Relaxed structures: V3Si on Si(111), with segregated Ge

The contact is strained to fit the semiconductor's face, in one or more orientations, and the learned potential PET-MAD chose the terminations. DFT then relaxed each cell, with the semiconductor's middle held.

A periodic cell with two interfaces (Ge2Si53V30), relaxed in r2SCAN:
85
Lattice="0 6.6622 0 -5.7697 -3.3311 0 1.8387 1.0633 35.953" pbc="T T T"
Si -3.846 0 1.178
Si 0 0 1.178
Si -1.923 3.331 1.178
Si -3.846 -2.221 1.963
Si -1.923 1.11 1.963
Si 0 4.442 1.963
Si -3.846 -2.221 4.318
Si -1.923 1.11 4.318
Si 0 4.441 4.318
Si -1.923 -1.11 5.104
Si -3.846 2.221 5.104
Si 0 2.221 5.104
Si -3.824 2.19 7.407
Si -0.017 2.253 7.434
Si -1.968 -1.13 7.618
Si -3.934 0.034 8.301
Si -1.943 3.239 8.296
Ge 0.075 6.694 8.281
Si -2.049 -1.082 10.257
Si -2.212 3.026 10.639
Si -4.104 0.346 10.656
Si 0.311 6.647 10.684
Si -0.087 2.235 11.476
V -2.067 0.637 11.958
V -3.493 4.642 11.956
V -0.489 4.733 11.964
Si -3.94 2.236 12.799
V -4.381 -0.254 13.283
V -0.093 0.53 13.274
V -1.565 3.096 13.274
Si -2.01 -1.091 13.931
V -2.469 1.378 14.634
V -3.943 3.957 14.644
V 0.337 4.706 14.606
Si -0.098 2.232 15.302
V -3.476 -0.275 15.95
V -2.006 3.878 15.918
V -0.567 -0.261 15.97
Si -3.944 2.236 16.622
V -4.426 -1.923 17.317
V -1.564 1.413 17.285
V -0.112 3.912 17.334
Si -2.023 -1.095 17.972
V -3.935 0.557 18.607
V 0.383 6.395 18.627
V -2.482 3.057 18.658
Si -0.103 2.234 19.322
V -3.481 -1.933 19.971
V -2.039 0.593 20.028
V -0.573 4.747 19.994
Si -3.95 2.235 20.641
V -4.387 -0.237 21.34
V -0.098 0.511 21.296
V -1.576 3.09 21.309
Si -2.036 -1.105 22.013
V -2.486 1.368 22.665
V -3.955 3.937 22.681
V 0.339 4.718 22.663
Si -0.116 2.226 23.143
V -3.562 -0.277 23.971
V -0.55 -0.18 23.991
V -1.982 3.826 23.988
Si -3.954 2.225 24.476
Si -4.325 -2.19 25.301
Si -1.833 1.413 25.316
Si 0.067 4.106 25.264
Si -2.029 -1.106 25.685
Si -4.027 -2.274 27.652
Si -2.025 1.179 27.668
Ge -0.021 4.369 27.671
Si -2.05 -1.118 28.335
Si -3.911 2.223 28.52
Si -0.096 2.153 28.547
Si -2.008 -1.157 30.849
Si -3.931 2.174 30.849
Si -0.084 2.174 30.849
Si -3.931 -0.047 31.635
Si -0.084 -0.047 31.635
Si -2.008 3.284 31.635
Si -3.931 -0.047 33.99
Si -0.084 -0.047 33.99
Si -2.008 3.284 33.99
Si -3.931 -2.268 34.775
Si -2.008 1.063 34.775
Si -0.084 4.394 34.775

A periodic cell with two interfaces (Ge2Si88V54), relaxed in r2SCAN:
144
Lattice="0 6.6622 0 -9.6161 -3.3311 0 0.819 -0.0133 35.3263" pbc="T T T"
Si -7.693 0 1.178
Si -3.846 0 1.178
Si 0 0 1.178
Si -5.77 3.331 1.178
Si -1.923 3.331 1.178
Si -7.693 -2.221 1.963
Si -5.77 1.11 1.963
Si -1.923 1.11 1.963
Si -3.846 4.442 1.963
Si 0 4.441 1.963
Si -7.693 -2.221 4.318
Si -5.77 1.11 4.318
Si -1.923 1.11 4.318
Si -3.846 4.441 4.318
Si 0 4.441 4.318
Si -5.77 -1.11 5.103
Si -7.693 2.221 5.103
Si -3.846 2.221 5.103
Si 0 2.221 5.103
Si -1.923 5.552 5.103
Si -3.971 0.914 7.071
Si -2.187 -0.69 7.386
Si -0.039 2.368 7.394
Si -5.547 -0.804 7.505
Ge -7.849 2.458 7.651
Si -1.938 3.622 8.242
Si -7.671 0.125 8.405
Si -0.332 0.288 8.467
Si -4.091 2.496 8.726
V -3.824 4.883 9.14
Si -6.222 3.432 9.281
Si -3.013 0.439 9.58
Si -0.2 3.132 9.834
V -5.951 -0.912 10.319
V -2.612 2.635 10.761
V -7.611 0.795 10.909
V -1.016 0.903 10.859
Si -5.194 1.571 10.891
Si -1.924 5.061 11.046
Si -8.278 -1.594 11.088
Si -9.141 2.538 11.277
Si -4.372 4.182 11.35
V -6.743 3.3 11.867
V -3.578 -0.019 11.953
V -0.303 3.414 12.133
V -5.952 0.817 13.195
Si -1.934 1.695 13.179
V -4.392 2.491 13.169
V -9.091 -2.456 13.304
V -7.537 -0.758 13.303
V -2.732 4.19 13.312
V -1.158 5.894 13.309
Si -5.163 -1.624 13.4
Si -8.325 1.693 13.388
V -3.527 0.033 14.353
V -6.73 3.349 14.381
V -0.331 3.359 14.422
Si -8.329 -1.642 15.647
V -7.554 0.855 15.641
V -1.175 0.865 15.583
Si -5.145 1.686 15.59
V -2.712 2.519 15.572
V -9.118 2.555 15.639
V -4.362 4.161 15.623
Si -1.94 5.032 15.641
V -5.899 -0.802 15.653
V -3.543 0.03 16.794
V -6.723 3.353 16.791
V -0.331 3.361 16.808
V -9.134 -2.467 17.982
Si -5.131 -1.637 17.987
V -7.555 -0.8 17.981
V -5.91 0.863 17.982
Si -8.346 1.696 17.974
Si -1.938 1.689 17.967
V -4.357 2.515 17.98
V -2.714 4.188 17.996
V -1.163 5.852 17.979
V -3.525 0.029 19.195
V -6.737 3.366 19.194
V -0.351 3.351 19.182
Si -8.346 -1.632 20.341
V -5.92 -0.794 20.339
V -7.565 0.849 20.317
V -9.142 2.543 20.318
V -4.348 4.177 20.335
V -1.168 0.867 20.36
Si -5.132 1.688 20.353
V -2.703 2.51 20.379
Si -1.94 5.019 20.364
V -3.53 0.026 21.637
V -6.742 3.366 21.575
V -0.348 3.359 21.624
Si -5.134 -1.64 22.515
Si -8.351 1.711 22.473
Si -1.902 1.653 22.649
V -7.572 -0.768 22.71
V -5.952 0.812 22.706
V 0.48 0.847 22.696
V -4.367 2.551 22.718
V -1.146 5.882 22.687
V -2.699 4.169 22.763
V -6.728 3.365 24.027
V -0.367 3.356 24.183
V -3.629 -0.01 24.272
Si -5.979 -0.85 24.739
Si -7.6 0.895 24.731
Si -2.787 2.4 24.719
Si 0.474 5.948 24.684
Si -4.349 4.145 24.786
Si -8.387 -1.708 24.936
Si -5.192 1.71 24.964
Si -1.805 5.186 24.985
V -1.076 0.963 25.462
Si -1.149 3.303 26.744
Si -3.084 -0.072 26.858
Si -6.81 -0.017 27.009
Si -8.857 3.34 27.089
Si -4.911 3.329 27.062
Ge -8.851 1.033 27.829
Si -6.889 -2.251 27.85
Si -4.899 1.094 27.864
Si -1.18 1.059 27.893
Si -2.972 4.422 27.86
Si -6.874 -2.234 30.223
Si -8.797 1.097 30.223
Si -4.951 1.097 30.223
Si -1.104 1.097 30.223
Si -3.027 4.428 30.223
Si -8.797 -1.124 31.008
Si -4.951 -1.124 31.008
Si -6.874 2.207 31.008
Si -3.027 2.207 31.008
Si -1.104 5.539 31.008
Si -8.797 -1.124 33.363
Si -4.951 -1.124 33.363
Si -6.874 2.207 33.363
Si -3.027 2.207 33.363
Si -1.104 5.539 33.363
Si -6.874 -0.013 34.149
Si -3.027 -0.013 34.149
Si -8.797 3.318 34.149
Si -4.951 3.318 34.149
Si -1.104 3.318 34.149
